Relaxed structures: I4/mmm SrO2(001) on P63/mmc MoTe2(0001)

5 cells of SrO2(001) on 6 of MoTe2(0001), with [100] along [11-20]; the film is strained by +4.3% and +0.4% in the plane and −1.0% along its normal. The learned potential PET-MAD placed the film on the substrate, for up to three pairs of terminations. DFT then relaxed up to 6 Å on each side of the interface, with the rest of the substrate held and the rest of the film rigid, and the same atoms of each slab alone.

The strained slab of I4/mmm SrO2(001) alone (60 O and 30 Sr atoms), relaxed in r2SCAN+rVV10:
90
Lattice="3.5458 0 0 0 18.4246 0 0 0 32" pbc="T T F"
O 1.476 1.114 7.042
O 1.49 4.8 7.042
O 1.455 8.487 7.041
O 1.501 12.172 7.042
O 1.462 15.855 7.042
Sr 3.254 2.957 7.841
Sr 3.253 6.642 7.841
Sr 3.252 10.327 7.841
Sr 3.253 14.012 7.841
Sr 3.253 17.697 7.841
O 1.478 1.121 8.541
O 1.466 4.804 8.541
O 1.496 8.488 8.54
O 1.456 12.172 8.542
O 1.491 15.861 8.542
O 3.2 2.985 10.336
O 3.199 6.67 10.336
O 3.203 10.353 10.336
O 3.198 14.039 10.336
O 3.2 17.725 10.336
Sr 1.48 1.118 11.07
Sr 1.48 4.803 11.07
Sr 1.478 8.488 11.07
Sr 1.482 12.172 11.07
Sr 1.478 15.857 11.07
O 3.297 2.943 11.814
O 3.297 6.628 11.814
O 3.297 10.313 11.814
O 3.297 13.998 11.814
O 3.297 17.683 11.814
O 1.525 1.101 13.606
O 1.525 4.786 13.606
O 1.525 8.471 13.606
O 1.525 12.156 13.606
O 1.525 15.841 13.606
Sr 3.298 2.943 14.354
Sr 3.298 6.628 14.354
Sr 3.298 10.313 14.354
Sr 3.298 13.998 14.354
Sr 3.298 17.683 14.354
O 1.524 1.101 15.102
O 1.524 4.786 15.102
O 1.524 8.471 15.102
O 1.524 12.156 15.102
O 1.524 15.84 15.102
O 3.298 2.943 16.895
O 3.298 6.628 16.895
O 3.298 10.313 16.895
O 3.298 13.998 16.895
O 3.298 17.683 16.895
Sr 1.525 1.1 17.642
Sr 1.525 4.785 17.642
Sr 1.525 8.47 17.642
Sr 1.525 12.155 17.642
Sr 1.525 15.84 17.642
O 3.297 2.943 18.391
O 3.297 6.628 18.391
O 3.297 10.313 18.391
O 3.297 13.998 18.391
O 3.297 17.683 18.391
O 1.525 1.101 20.183
O 1.525 4.786 20.183
O 1.525 8.471 20.183
O 1.525 12.156 20.183
O 1.525 15.841 20.183
Sr 3.282 2.94 20.923
Sr 3.282 6.625 20.923
Sr 3.282 10.31 20.923
Sr 3.282 13.995 20.923
Sr 3.282 17.68 20.923
O 1.502 1.101 21.671
O 1.502 4.786 21.671
O 1.502 8.471 21.671
O 1.502 12.155 21.671
O 1.502 15.84 21.671
O 3.292 2.939 23.47
O 3.292 6.624 23.47
O 3.292 10.309 23.47
O 3.292 13.994 23.47
O 3.292 17.679 23.47
Sr 1.512 1.089 24.179
Sr 1.512 4.774 24.179
Sr 1.512 8.459 24.179
Sr 1.512 12.144 24.179
Sr 1.512 15.829 24.179
O 3.281 2.931 24.976
O 3.281 6.616 24.976
O 3.281 10.301 24.976
O 3.281 13.986 24.976
O 3.281 17.671 24.976
